Relaxed structures from a DFT study of SiN(C(CH3)(NCH(CH3)2))(CH(CH3)2) adsorbed on Cu(111)

They can include metastable forms and reference structures, such as a clean host or a free molecule. Learned potentials proposed many of the starting structures, and made any amorphous part.

A slab (C8Cu100H17N2Si), relaxed in rev-vdW-DF2 with the first 50 atoms held:
128
Lattice="12.7551 0 0 -6.3776 11.0463 0 0 0 25" pbc="T T F"
Cu 1.275 0.736 6
Cu 3.826 0.736 6
Cu 6.378 0.736 6
Cu 8.929 0.736 6
Cu 11.48 0.736 6
Cu 0 2.946 6
Cu 2.551 2.946 6
Cu 5.102 2.946 6
Cu 7.653 2.946 6
Cu 10.204 2.946 6
Cu -1.276 5.155 6
Cu 1.275 5.155 6
Cu 3.826 5.155 6
Cu 6.378 5.155 6
Cu 8.929 5.155 6
Cu -2.551 7.364 6
Cu 0 7.364 6
Cu 2.551 7.364 6
Cu 5.102 7.364 6
Cu 7.653 7.364 6
Cu -3.827 9.573 6
Cu -1.276 9.573 6
Cu 1.275 9.573 6
Cu 3.826 9.573 6
Cu 6.378 9.573 6
Cu 0 0 8.083
Cu 2.551 0 8.083
Cu 5.102 0 8.083
Cu 7.653 0 8.083
Cu 10.204 0 8.083
Cu -1.276 2.209 8.083
Cu 1.276 2.209 8.083
Cu 3.826 2.209 8.083
Cu 6.378 2.209 8.083
Cu 8.929 2.209 8.083
Cu -2.551 4.418 8.083
Cu 0 4.418 8.083
Cu 2.551 4.418 8.083
Cu 5.102 4.418 8.083
Cu 7.653 4.418 8.083
Cu -3.827 6.628 8.083
Cu -1.276 6.628 8.083
Cu 1.275 6.628 8.083
Cu 3.826 6.628 8.083
Cu 6.378 6.628 8.083
Cu -5.102 8.837 8.083
Cu -2.551 8.837 8.083
Cu 0 8.837 8.083
Cu 2.551 8.837 8.083
Cu 5.102 8.837 8.083
Cu 5.104 1.445 10.108
Cu 0.005 1.486 10.143
Cu -1.274 3.69 10.148
Cu 6.375 3.694 10.139
Cu 2.508 5.921 10.097
Cu 5.106 5.899 10.128
Cu -3.842 8.096 10.148
Cu 1.252 8.112 10.149
Cu -5.104 10.319 10.14
Cu -2.564 10.306 10.145
Cu -0.01 10.3 10.147
Cu 2.562 1.512 10.197
Cu 7.645 1.479 10.162
Cu 10.201 1.48 10.15
Cu 1.315 3.683 10.207
Cu 3.817 3.681 10.194
Cu 8.924 3.688 10.158
Cu -2.57 5.892 10.153
Cu -0.015 5.891 10.155
Cu 7.624 5.884 10.182
Cu -1.296 8.096 10.151
Cu 3.817 8.101 10.161
Cu 6.372 8.107 10.153
Cu 2.545 10.316 10.155
Cu 5.1 10.316 10.15
Cu 5.195 2.758 12.134
Cu 3.697 5.36 12.101
Cu 3.823 0.698 12.208
Cu 6.41 0.668 12.223
Cu 8.941 0.744 12.226
Cu 1.278 0.756 12.17
Cu 11.482 0.753 12.204
Cu 7.682 2.943 12.237
Cu 0.012 2.969 12.187
Cu 10.211 2.957 12.22
Cu -1.301 5.164 12.219
Cu 1.234 5.189 12.232
Cu 8.905 5.162 12.229
Cu -2.581 7.366 12.221
Cu -0.036 7.376 12.225
Cu 2.491 7.449 12.225
Cu 5.098 7.413 12.227
Cu 7.633 7.372 12.225
Cu -3.848 9.573 12.21
Cu -1.296 9.558 12.218
Cu 1.266 9.584 12.224
Cu 3.827 9.603 12.223
Cu 6.374 9.596 12.215
Cu 6.329 5.157 12.319
Cu 2.697 3.042 12.769
Si 4.666 4.207 13.715
H 1.036 1.434 14.134
N 2.423 2.765 14.831
C 1.345 1.794 15.144
H -0.2 3.318 15.117
H 6.604 5.626 15.204
H 2.725 0.138 15.367
N 4.213 4.125 15.423
H 4.353 6.891 15.386
H -0.758 1.707 15.616
C 0.07 2.428 15.706
C 3.119 3.355 15.772
H -5.339 10.805 15.778
C 1.822 0.529 15.86
H 6.838 4.132 16.147
C 6.373 5.129 16.159
C 4.867 5.038 16.404
C 4.201 6.416 16.369
H 3.117 6.345 16.54
H 0.144 2.724 16.762
H 2.041 0.672 16.927
H 6.835 5.722 16.962
H 4.634 7.072 17.139
C 2.822 3.243 17.247
H 1.961 2.608 17.438
H 4.732 4.599 17.401
H 2.612 4.235 17.673
H 3.687 2.823 17.783

A slab (C8Cu100H17N2Si), relaxed in rev-vdW-DF2 with the first 50 atoms held:
128
Lattice="12.7551 0 0 -6.3776 11.0463 0 0 0 25" pbc="T T F"
Cu 1.275 0.736 6
Cu 3.826 0.736 6
Cu 6.378 0.736 6
Cu 8.929 0.736 6
Cu 11.48 0.736 6
Cu 0 2.946 6
Cu 2.551 2.946 6
Cu 5.102 2.946 6
Cu 7.653 2.946 6
Cu 10.204 2.946 6
Cu -1.276 5.155 6
Cu 1.275 5.155 6
Cu 3.826 5.155 6
Cu 6.378 5.155 6
Cu 8.929 5.155 6
Cu -2.551 7.364 6
Cu 0 7.364 6
Cu 2.551 7.364 6
Cu 5.102 7.364 6
Cu 7.653 7.364 6
Cu -3.827 9.573 6
Cu -1.276 9.573 6
Cu 1.275 9.573 6
Cu 3.826 9.573 6
Cu 6.378 9.573 6
Cu 0 0 8.083
Cu 2.551 0 8.083
Cu 5.102 0 8.083
Cu 7.653 0 8.083
Cu 10.204 0 8.083
Cu -1.276 2.209 8.083
Cu 1.276 2.209 8.083
Cu 3.826 2.209 8.083
Cu 6.378 2.209 8.083
Cu 8.929 2.209 8.083
Cu -2.551 4.418 8.083
Cu 0 4.418 8.083
Cu 2.551 4.418 8.083
Cu 5.102 4.418 8.083
Cu 7.653 4.418 8.083
Cu -3.827 6.628 8.083
Cu -1.276 6.628 8.083
Cu 1.275 6.628 8.083
Cu 3.826 6.628 8.083
Cu 6.378 6.628 8.083
Cu -5.102 8.837 8.083
Cu -2.551 8.837 8.083
Cu 0 8.837 8.083
Cu 2.551 8.837 8.083
Cu 5.102 8.837 8.083
Cu -0.005 1.464 10.126
Cu 2.539 1.469 10.14
Cu -1.324 3.705 10.095
Cu 3.851 3.693 10.11
Cu 6.38 3.696 10.147
Cu 8.906 3.697 10.149
Cu 5.098 5.904 10.145
Cu -1.282 8.095 10.148
Cu 1.266 8.088 10.144
Cu 3.817 8.098 10.141
Cu 6.373 8.116 10.148
Cu 5.092 1.476 10.162
Cu 7.645 1.475 10.155
Cu 10.199 1.481 10.161
Cu 1.272 3.69 10.194
Cu -2.559 5.905 10.155
Cu 0.018 5.856 10.207
Cu 2.522 5.862 10.198
Cu 7.646 5.911 10.151
Cu -3.837 8.116 10.153
Cu -5.11 10.338 10.181
Cu -2.558 10.31 10.157
Cu -0.008 10.308 10.15
Cu 2.545 10.308 10.15
Cu 5.093 10.31 10.153
Cu -0.244 2.953 12.094
Cu 2.758 2.958 12.14
Cu 3.842 0.712 12.236
Cu 6.377 0.721 12.226
Cu 8.903 0.721 12.223
Cu 11.435 0.715 12.226
Cu 7.638 2.948 12.224
Cu 5.177 2.95 12.223
Cu 10.1 2.954 12.224
Cu -1.328 5.173 12.231
Cu 3.857 5.176 12.208
Cu 6.38 5.179 12.218
Cu 8.899 5.179 12.225
Cu -0.015 7.34 12.188
Cu -2.572 7.381 12.219
Cu 2.535 7.351 12.172
Cu 5.091 7.382 12.211
Cu 7.637 7.388 12.221
Cu -3.845 9.59 12.229
Cu -1.282 9.561 12.22
Cu 1.262 9.562 12.204
Cu 3.805 9.564 12.216
Cu 6.36 9.585 12.225
Cu 1.248 0.774 12.318
Cu 1.261 4.978 12.766
Si 1.232 2.687 13.714
H 1.889 7.196 14.146
N 1.346 5.348 14.831
C 1.68 6.758 15.15
H -0.392 7.397 15.054
H 0.933 0.299 15.202
H 11.462 1.609 15.308
N 1.028 3.121 15.417
H 3.783 6.326 15.444
H 0.748 8.655 15.578
C 0.502 7.585 15.67
C 1.146 4.453 15.767
H 3.305 7.989 15.845
C 2.995 6.935 15.912
C 1.219 0.752 16.164
H 2.314 0.851 16.185
C -0.991 1.983 16.299
C 0.533 2.1 16.384
H -1.48 2.957 16.45
H 0.244 7.388 16.72
H 0.915 0.056 16.96
H 2.935 6.669 16.977
H 11.391 1.282 17.061
C 1.04 4.772 17.239
H 0.812 2.44 17.39
H 1.153 5.836 17.429
H 0.058 4.462 17.626
H 1.812 4.233 17.809

A slab (C8Cu100H17N2Si), relaxed in rev-vdW-DF2 with the first 50 atoms held:
128
Lattice="12.7551 0 0 -6.3776 11.0463 0 0 0 25" pbc="T T F"
Cu 1.275 0.736 6
Cu 3.826 0.736 6
Cu 6.378 0.736 6
Cu 8.929 0.736 6
Cu 11.48 0.736 6
Cu 0 2.946 6
Cu 2.551 2.946 6
Cu 5.102 2.946 6
Cu 7.653 2.946 6
Cu 10.204 2.946 6
Cu -1.276 5.155 6
Cu 1.275 5.155 6
Cu 3.826 5.155 6
Cu 6.378 5.155 6
Cu 8.929 5.155 6
Cu -2.551 7.364 6
Cu 0 7.364 6
Cu 2.551 7.364 6
Cu 5.102 7.364 6
Cu 7.653 7.364 6
Cu -3.827 9.573 6
Cu -1.276 9.573 6
Cu 1.275 9.573 6
Cu 3.826 9.573 6
Cu 6.378 9.573 6
Cu 0 0 8.083
Cu 2.551 0 8.083
Cu 5.102 0 8.083
Cu 7.653 0 8.083
Cu 10.204 0 8.083
Cu -1.276 2.209 8.083
Cu 1.276 2.209 8.083
Cu 3.826 2.209 8.083
Cu 6.378 2.209 8.083
Cu 8.929 2.209 8.083
Cu -2.551 4.418 8.083
Cu 0 4.418 8.083
Cu 2.551 4.418 8.083
Cu 5.102 4.418 8.083
Cu 7.653 4.418 8.083
Cu -3.827 6.628 8.083
Cu -1.276 6.628 8.083
Cu 1.275 6.628 8.083
Cu 3.826 6.628 8.083
Cu 6.378 6.628 8.083
Cu -5.102 8.837 8.083
Cu -2.551 8.837 8.083
Cu 0 8.837 8.083
Cu 2.551 8.837 8.083
Cu 5.102 8.837 8.083
Cu 10.197 1.44 10.104
Cu 8.934 3.69 10.127
Cu 2.534 5.891 10.146
Cu 7.619 5.914 10.106
Cu -1.289 8.107 10.146
Cu 1.261 8.1 10.14
Cu 3.808 8.097 10.147
Cu -0.002 10.324 10.149
Cu 2.535 10.304 10.148
Cu 5.09 10.3 10.149
Cu -0.013 1.48 10.159
Cu 2.549 1.476 10.154
Cu 5.105 1.482 10.155
Cu 7.66 1.501 10.18
Cu -1.271 3.718 10.181
Cu 1.27 3.679 10.15
Cu 3.829 3.684 10.155
Cu 6.399 3.689 10.181
Cu -2.528 5.886 10.187
Cu -0.032 5.881 10.182
Cu 5.084 5.892 10.155
Cu -3.837 8.101 10.155
Cu 6.354 8.109 10.15
Cu -5.111 10.314 10.153
Cu -2.557 10.318 10.151
Cu 10.319 2.765 12.112
Cu 8.811 5.357 12.123
Cu 1.284 0.741 12.224
Cu 6.374 0.749 12.219
Cu 8.918 0.703 12.22
Cu 11.51 0.666 12.225
Cu 3.829 0.751 12.22
Cu 0.027 2.941 12.238
Cu 2.553 2.953 12.22
Cu 5.101 2.957 12.227
Cu 1.237 5.146 12.185
Cu 3.794 5.162 12.223
Cu 6.325 5.186 12.234
Cu -2.56 7.416 12.22
Cu -0.035 7.362 12.172
Cu 2.518 7.363 12.206
Cu 5.063 7.375 12.225
Cu 7.595 7.446 12.223
Cu -3.832 9.602 12.22
Cu -1.279 9.593 12.213
Cu 1.252 9.568 12.214
Cu 3.801 9.558 12.219
Cu 6.362 9.579 12.224
Cu 7.668 2.971 12.336
Cu -1.446 5.081 12.79
Si 9.348 3.918 13.716
H 0.405 6.457 14.145
N -1.182 5.378 14.848
H 7.619 2.232 15.202
C 0.013 6.205 15.156
H -1.138 8.042 15.25
H 1.331 4.486 15.271
N 9.695 4.141 15.435
H 6.992 4.715 15.589
H 2.079 6.027 15.747
H 0.579 8.22 15.667
C -1.958 4.897 15.788
C 1.157 5.429 15.813
C -0.3 7.567 15.783
H 9.052 1.563 16.023
C 8.211 2.264 16.13
C 8.701 3.677 16.445
C 7.542 4.673 16.542
H 7.902 5.688 16.768
H 7.563 1.913 16.948
H 0.984 5.192 16.872
H -0.547 7.527 16.853
H 6.838 4.368 17.331
C -1.723 5.091 17.266
H 9.214 3.63 17.413
H -0.849 5.708 17.457
H -2.592 5.57 17.741
H -1.566 4.118 17.755

A slab (C8Cu100H17N2Si), relaxed in rev-vdW-DF2 with the first 50 atoms held:
128
Lattice="12.7551 0 0 -6.3776 11.0463 0 0 0 25" pbc="T T F"
Cu 1.275 0.736 6
Cu 3.826 0.736 6
Cu 6.378 0.736 6
Cu 8.929 0.736 6
Cu 11.48 0.736 6
Cu 0 2.946 6
Cu 2.551 2.946 6
Cu 5.102 2.946 6
Cu 7.653 2.946 6
Cu 10.204 2.946 6
Cu -1.276 5.155 6
Cu 1.275 5.155 6
Cu 3.826 5.155 6
Cu 6.378 5.155 6
Cu 8.929 5.155 6
Cu -2.551 7.364 6
Cu 0 7.364 6
Cu 2.551 7.364 6
Cu 5.102 7.364 6
Cu 7.653 7.364 6
Cu -3.827 9.573 6
Cu -1.276 9.573 6
Cu 1.275 9.573 6
Cu 3.826 9.573 6
Cu 6.378 9.573 6
Cu 0 0 8.083
Cu 2.551 0 8.083
Cu 5.102 0 8.083
Cu 7.653 0 8.083
Cu 10.204 0 8.083
Cu -1.276 2.209 8.083
Cu 1.276 2.209 8.083
Cu 3.826 2.209 8.083
Cu 6.378 2.209 8.083
Cu 8.929 2.209 8.083
Cu -2.551 4.418 8.083
Cu 0 4.418 8.083
Cu 2.551 4.418 8.083
Cu 5.102 4.418 8.083
Cu 7.653 4.418 8.083
Cu -3.827 6.628 8.083
Cu -1.276 6.628 8.083
Cu 1.275 6.628 8.083
Cu 3.826 6.628 8.083
Cu 6.378 6.628 8.083
Cu -5.102 8.837 8.083
Cu -2.551 8.837 8.083
Cu 0 8.837 8.083
Cu 2.551 8.837 8.083
Cu 5.102 8.837 8.083
Cu 5.068 1.498 10.109
Cu 7.648 1.476 10.139
Cu -1.289 3.68 10.144
Cu -2.553 5.906 10.146
Cu -0.011 5.892 10.149
Cu 2.542 5.884 10.148
Cu 7.651 5.898 10.147
Cu 1.275 8.072 10.104
Cu 6.376 8.108 10.149
Cu 2.544 10.32 10.137
Cu -0.016 1.474 10.151
Cu 2.54 1.473 10.157
Cu 10.178 1.468 10.173
Cu 1.258 3.679 10.152
Cu 3.806 3.693 10.15
Cu 6.368 3.684 10.158
Cu 8.922 3.687 10.152
Cu 5.097 5.898 10.154
Cu -3.815 8.114 10.152
Cu -1.264 8.137 10.191
Cu 3.818 8.107 10.161
Cu -5.094 10.313 10.156
Cu -2.514 10.314 10.203
Cu -0.013 10.312 10.167
Cu 5.094 10.316 10.157
Cu 6.235 0.885 12.13
Cu 1.314 9.405 12.113
Cu 1.254 0.745 12.214
Cu 11.465 0.744 12.227
Cu 3.785 0.761 12.237
Cu -0.025 2.949 12.22
Cu 2.519 2.959 12.225
Cu 5.05 3.015 12.221
Cu 7.641 2.98 12.221
Cu 10.19 2.96 12.217
Cu 1.256 5.147 12.218
Cu -1.293 5.157 12.203
Cu 3.816 5.168 12.222
Cu 6.376 5.182 12.219
Cu 8.925 5.176 12.206
Cu -0.014 7.341 12.221
Cu 2.569 7.313 12.22
Cu -2.528 7.409 12.199
Cu 5.108 7.376 12.224
Cu 7.658 7.379 12.196
Cu -3.785 9.589 12.205
Cu 3.832 9.576 12.24
Cu 6.377 9.584 12.213
Cu 8.911 0.749 12.297
Cu -1.11 9.673 13.053
Si 0.948 10.868 13.734
H -3.847 9.142 14.305
H -2.332 7.033 14.466
H 8.811 1.869 15.095
N -1.187 9.46 15.173
H 3.595 10.612 15.319
C -3.647 9.352 15.374
C -2.253 7.242 15.549
H -3.656 10.443 15.512
N 0.814 10.633 15.476
C -2.318 8.745 15.807
H -1.301 6.808 15.891
H -4.475 8.907 15.946
H -3.085 6.722 16.048
C -0.191 9.817 15.953
C 8.349 1.703 16.081
H 7.375 2.215 16.094
C 3.156 10.522 16.325
C 8.194 0.212 16.389
H 3.041 9.45 16.545
H 9.001 2.165 16.837
H -2.27 8.908 16.896
H 3.865 10.954 17.046
H 7.788 0.142 17.407
C -0.051 9.326 17.382
H -0.495 8.332 17.494
H 1.005 9.244 17.659
H -0.54 10.001 18.102
